Relaxed structures from a DFT study of HCl adsorbed on Al-terminated θ-CuAl2(001)

They can include metastable forms and reference structures, such as a clean host or a free molecule. Learned potentials proposed many of the starting structures, and made any amorphous part.

A slab (Al64ClCu24H), relaxed in rev-vdW-DF2 with the first 48 atoms held:
90
Lattice="12.0884 0 0 0 12.0884 0 0 0 25" pbc="T T F"
Al 3.979 0.957 6
Al 10.023 0.957 6
Al 0.957 2.065 6
Al 7.001 2.065 6
Al 5.088 3.979 6
Al 11.132 3.979 6
Al 2.065 5.088 6
Al 8.11 5.088 6
Al 3.979 7.001 6
Al 10.023 7.001 6
Al 0.957 8.11 6
Al 7.001 8.11 6
Al 5.088 10.023 6
Al 11.132 10.023 6
Al 2.065 11.132 6
Al 8.11 11.132 6
Cu 0 0 7.218
Cu 6.044 0 7.218
Cu 3.022 3.022 7.218
Cu 9.066 3.022 7.218
Cu 0 6.044 7.218
Cu 6.044 6.044 7.218
Cu 3.022 9.066 7.218
Cu 9.066 9.066 7.218
Al 2.065 0.957 8.435
Al 8.11 0.957 8.435
Al 5.088 2.065 8.435
Al 11.132 2.065 8.435
Al 0.957 3.979 8.435
Al 7.001 3.979 8.435
Al 3.979 5.088 8.435
Al 10.023 5.088 8.435
Al 2.065 7.001 8.435
Al 8.11 7.001 8.435
Al 5.088 8.11 8.435
Al 11.132 8.11 8.435
Al 0.957 10.023 8.435
Al 7.001 10.023 8.435
Al 3.979 11.132 8.435
Al 10.023 11.132 8.435
Cu 0 0 9.653
Cu 6.044 0 9.653
Cu 3.022 3.022 9.653
Cu 9.066 3.022 9.653
Cu 0 6.044 9.653
Cu 6.044 6.044 9.653
Cu 3.022 9.066 9.653
Cu 9.066 9.066 9.653
Al 3.965 0.947 10.809
Al 10.011 0.946 10.816
Al 0.945 2.078 10.812
Al 6.99 2.077 10.816
Al 5.099 3.966 10.812
Al 11.142 3.967 10.816
Al 2.079 5.098 10.809
Al 8.121 5.098 10.816
Al 3.968 6.991 10.817
Al 10.011 6.989 10.812
Al 0.946 8.121 10.817
Al 6.991 8.123 10.809
Al 5.098 10.012 10.817
Al 11.141 10.009 10.809
Al 2.076 11.142 10.817
Al 8.122 11.144 10.812
Cu 6.048 0.003 12.123
Cu 12.086 0.004 12.122
Cu 3.022 3.022 12.118
Cu 9.066 3.022 12.127
Cu 6.047 6.04 12.123
Cu 12.084 6.042 12.122
Cu 9.066 9.066 12.118
Cu 3.022 9.067 12.155
Al 2.081 0.944 13.106
Al 8.146 0.922 13.098
Al 5.109 2.09 13.101
Al 11.166 2.102 13.098
Al 6.966 3.943 13.098
Al 0.935 3.954 13.101
Al 3.964 5.101 13.106
Al 9.987 5.122 13.098
Al 2.101 6.936 13.082
Al 8.134 6.979 13.101
Al 5.151 8.145 13.082
Al 11.144 8.124 13.107
Al 0.891 9.988 13.081
Al 6.987 10.008 13.106
Al 3.944 11.197 13.082
Al 9.998 11.153 13.101
H 3.013 9.07 14.944
Cl 2.997 9.075 16.263

A slab (Al64ClCu24H), relaxed in rev-vdW-DF2 with the first 48 atoms held:
90
Lattice="12.0884 0 0 0 12.0884 0 0 0 25" pbc="T T F"
Al 3.979 0.957 6
Al 10.023 0.957 6
Al 0.957 2.065 6
Al 7.001 2.065 6
Al 5.088 3.979 6
Al 11.132 3.979 6
Al 2.065 5.088 6
Al 8.11 5.088 6
Al 3.979 7.001 6
Al 10.023 7.001 6
Al 0.957 8.11 6
Al 7.001 8.11 6
Al 5.088 10.023 6
Al 11.132 10.023 6
Al 2.065 11.132 6
Al 8.11 11.132 6
Cu 0 0 7.218
Cu 6.044 0 7.218
Cu 3.022 3.022 7.218
Cu 9.066 3.022 7.218
Cu 0 6.044 7.218
Cu 6.044 6.044 7.218
Cu 3.022 9.066 7.218
Cu 9.066 9.066 7.218
Al 2.065 0.957 8.435
Al 8.11 0.957 8.435
Al 5.088 2.065 8.435
Al 11.132 2.065 8.435
Al 0.957 3.979 8.435
Al 7.001 3.979 8.435
Al 3.979 5.088 8.435
Al 10.023 5.088 8.435
Al 2.065 7.001 8.435
Al 8.11 7.001 8.435
Al 5.088 8.11 8.435
Al 11.132 8.11 8.435
Al 0.957 10.023 8.435
Al 7.001 10.023 8.435
Al 3.979 11.132 8.435
Al 10.023 11.132 8.435
Cu 0 0 9.653
Cu 6.044 0 9.653
Cu 3.022 3.022 9.653
Cu 9.066 3.022 9.653
Cu 0 6.044 9.653
Cu 6.044 6.044 9.653
Cu 3.022 9.066 9.653
Cu 9.066 9.066 9.653
Al 11.171 3.937 10.747
Al 6.959 8.149 10.747
Al 3.962 0.94 10.802
Al 10.012 0.935 10.819
Al 0.961 2.057 10.818
Al 6.983 2.062 10.816
Al 5.085 3.961 10.816
Al 2.065 5.11 10.821
Al 8.132 5.11 10.826
Al 3.957 6.99 10.819
Al 0.936 8.121 10.803
Al 5.079 10.028 10.818
Al 11.143 10.003 10.803
Al 2.065 11.131 10.833
Al 8.132 11.131 10.821
Al 10.042 7.019 10.906
Cu 0.01 0.003 12.125
Cu 3.002 3.034 12.122
Cu 9.04 3.007 12.123
Cu 6.029 6.018 12.124
Cu 12.064 6.081 12.14
Cu 9.103 9.042 12.14
Cu 3.025 9.076 12.125
Cu 6.056 12.069 12.122
Al 10.056 5.017 13.035
Al 8.039 7.034 13.035
Al 0.855 9.921 13.047
Al 2.104 0.934 13.104
Al 8.171 0.874 13.091
Al 5.037 2.015 13.137
Al 11.154 2.1 13.095
Al 6.879 3.857 13.052
Al 0.911 3.971 13.101
Al 3.896 5.149 13.091
Al 2.053 7.019 13.13
Al 5.122 8.132 13.095
Al 6.994 9.977 13.101
Al 10.041 11.12 13.13
Al 3.956 11.17 13.104
Al 11.103 8.081 13.439
H 8.956 5.934 14.052
Cl 10.707 7.686 15.554

A slab (Al64ClCu24H), relaxed in rev-vdW-DF2 with the first 48 atoms held:
90
Lattice="12.0884 0 0 0 12.0884 0 0 0 25" pbc="T T F"
Al 3.979 0.957 6
Al 10.023 0.957 6
Al 0.957 2.065 6
Al 7.001 2.065 6
Al 5.088 3.979 6
Al 11.132 3.979 6
Al 2.065 5.088 6
Al 8.11 5.088 6
Al 3.979 7.001 6
Al 10.023 7.001 6
Al 0.957 8.11 6
Al 7.001 8.11 6
Al 5.088 10.023 6
Al 11.132 10.023 6
Al 2.065 11.132 6
Al 8.11 11.132 6
Cu 0 0 7.218
Cu 6.044 0 7.218
Cu 3.022 3.022 7.218
Cu 9.066 3.022 7.218
Cu 0 6.044 7.218
Cu 6.044 6.044 7.218
Cu 3.022 9.066 7.218
Cu 9.066 9.066 7.218
Al 2.065 0.957 8.435
Al 8.11 0.957 8.435
Al 5.088 2.065 8.435
Al 11.132 2.065 8.435
Al 0.957 3.979 8.435
Al 7.001 3.979 8.435
Al 3.979 5.088 8.435
Al 10.023 5.088 8.435
Al 2.065 7.001 8.435
Al 8.11 7.001 8.435
Al 5.088 8.11 8.435
Al 11.132 8.11 8.435
Al 0.957 10.023 8.435
Al 7.001 10.023 8.435
Al 3.979 11.132 8.435
Al 10.023 11.132 8.435
Cu 0 0 9.653
Cu 6.044 0 9.653
Cu 3.022 3.022 9.653
Cu 9.066 3.022 9.653
Cu 0 6.044 9.653
Cu 6.044 6.044 9.653
Cu 3.022 9.066 9.653
Cu 9.066 9.066 9.653
Al 3.969 0.946 10.814
Al 10.011 0.945 10.816
Al 0.94 2.082 10.807
Al 6.99 2.078 10.815
Al 5.1 3.968 10.815
Al 11.141 3.97 10.816
Al 2.077 5.099 10.816
Al 8.121 5.099 10.815
Al 3.967 6.989 10.816
Al 10.011 6.989 10.815
Al 0.945 8.12 10.815
Al 6.991 8.119 10.816
Al 5.103 10.007 10.808
Al 11.142 10.011 10.815
Al 2.076 11.142 10.814
Al 8.121 11.143 10.816
Cu 6.045 0.003 12.124
Cu 3.025 3.023 12.123
Cu 9.068 3.022 12.125
Cu 0.001 6.043 12.125
Cu 6.044 6.046 12.125
Cu 3.019 9.066 12.124
Cu 9.065 9.067 12.125
Cu -0.001 12.086 12.123
Al 2.091 0.93 13.078
Al 8.14 0.927 13.103
Al 5.124 2.102 13.1
Al 11.163 2.093 13.102
Al 0.929 3.947 13.102
Al 6.977 3.955 13.104
Al 3.95 5.117 13.103
Al 9.993 5.117 13.101
Al 2.095 6.971 13.103
Al 8.139 6.972 13.102
Al 5.115 8.141 13.102
Al 11.155 8.133 13.104
Al 0.92 9.986 13.1
Al 6.969 9.996 13.102
Al 3.952 11.158 13.079
Al 9.993 11.161 13.103
H 3.022 0.014 15.363
Cl 3.013 0.034 16.694
